Relaxed crystal structures

In5AsP4 (P4/mmm), relaxed in r2SCAN+rVV10:
{"group": "P4/mmm", "cell": {"a": 3.857, "c": 14.974}, "sites": [["In", "1a", 0, 0, 0], ["In", "2h", 0.5, 0.5, 0.188], ["In", "2h", 0.5, 0.5, 0.4053], ["As", "1c", 0.5, 0.5, 0], ["P", "2g", 0, 0, 0.2103], ["P", "2g", 0, 0, 0.358]]}

In5AsP4 (P21), relaxed in r2SCAN+rVV10:
{"group": "P2_1", "cell": {"a": 7.239, "b": 6.869, "c": 11.059, "beta": 109.11}, "sites": [["In", "2a", 0.3385, 0, 0.005], ["In", "2a", 0.5356, 0, 0.4011], ["In", "2a", 0.7243, 0.0003, 0.7992], ["In", "2a", 0.9349, 0.9887, 0.1991], ["In", "2a", 0.1333, 0.0001, 0.595], ["P", "2a", 0.3343, 0.3719, 0.0004], ["P", "2a", 0.5347, 0.3728, 0.4018], ["P", "2a", 0.729, 0.3723, 0.7974], ["As", "2a", 0.9342, 0.3717, 0.1999], ["P", "2a", 0.1346, 0.3721, 0.601]]}

In5AsP4 (R3m), relaxed in r2SCAN+rVV10:
{"group": "R3m", "cell": {"a": 4.189, "c": 51.326}, "sites": [["As", "3a", 0, 0, 0], ["P", "3a", 0, 0, 0.1993], ["P", "3a", 0, 0, 0.4007], ["P", "3a", 0, 0, 0.5986], ["P", "3a", 0, 0, 0.8], ["In", "3a", 0, 0, 0.0512], ["In", "3a", 0, 0, 0.249], ["In", "3a", 0, 0, 0.4505], ["In", "3a", 0, 0, 0.6483], ["In", "3a", 0, 0, 0.8497]]}

In5AsP4 (P-4m2), relaxed in r2SCAN+rVV10:
{"group": "P-4m2", "cell": {"a": 4.19, "c": 118.447}, "sites": [["In", "1a", 0, 0, 0], ["In", "1d", 0, 0, 0.5], ["In", "2f", 0.5, 0.5, 0.0264], ["In", "2e", 0, 0, 0.0528], ["In", "2f", 0.5, 0.5, 0.0792], ["In", "2e", 0, 0, 0.1056], ["In", "2f", 0.5, 0.5, 0.1303], ["In", "2e", 0, 0, 0.1549], ["In", "2f", 0.5, 0.5, 0.1796], ["In", "2e", 0, 0, 0.2042], ["In", "2f", 0.5, 0.5, 0.2289], ["In", "2e", 0, 0, 0.2535], ["In", "2f", 0.5, 0.5, 0.2782], ["In", "2e", 0, 0, 0.3028], ["In", "2f", 0.5, 0.5, 0.3275], ["In", "2e", 0, 0, 0.3521], ["In", "2f", 0.5, 0.5, 0.3768], ["In", "2e", 0, 0, 0.4014], ["In", "2f", 0.5, 0.5, 0.4261], ["In", "2e", 0, 0, 0.4507], ["In", "2f", 0.5, 0.5, 0.4754], ["As", "2g", 0, 0.5, 0.0132], ["As", "2g", 0, 0.5, 0.9604], ["As", "2g", 0, 0.5, 0.066], ["As", "2g", 0, 0.5, 0.9076], ["P", "2g", 0, 0.5, 0.1179], ["P", "2g", 0, 0.5, 0.8574], ["P", "2g", 0, 0.5, 0.1673], ["P", "2g", 0, 0.5, 0.8081], ["P", "2g", 0, 0.5, 0.2166], ["P", "2g", 0, 0.5, 0.7588], ["P", "2g", 0, 0.5, 0.2658], ["P", "2g", 0, 0.5, 0.7095], ["P", "2g", 0, 0.5, 0.3151], ["P", "2g", 0, 0.5, 0.6602], ["P", "2g", 0, 0.5, 0.3644], ["P", "2g", 0, 0.5, 0.6109], ["P", "2g", 0, 0.5, 0.4137], ["P", "2g", 0, 0.5, 0.5616], ["P", "2g", 0, 0.5, 0.463], ["P", "2g", 0, 0.5, 0.5123]]}
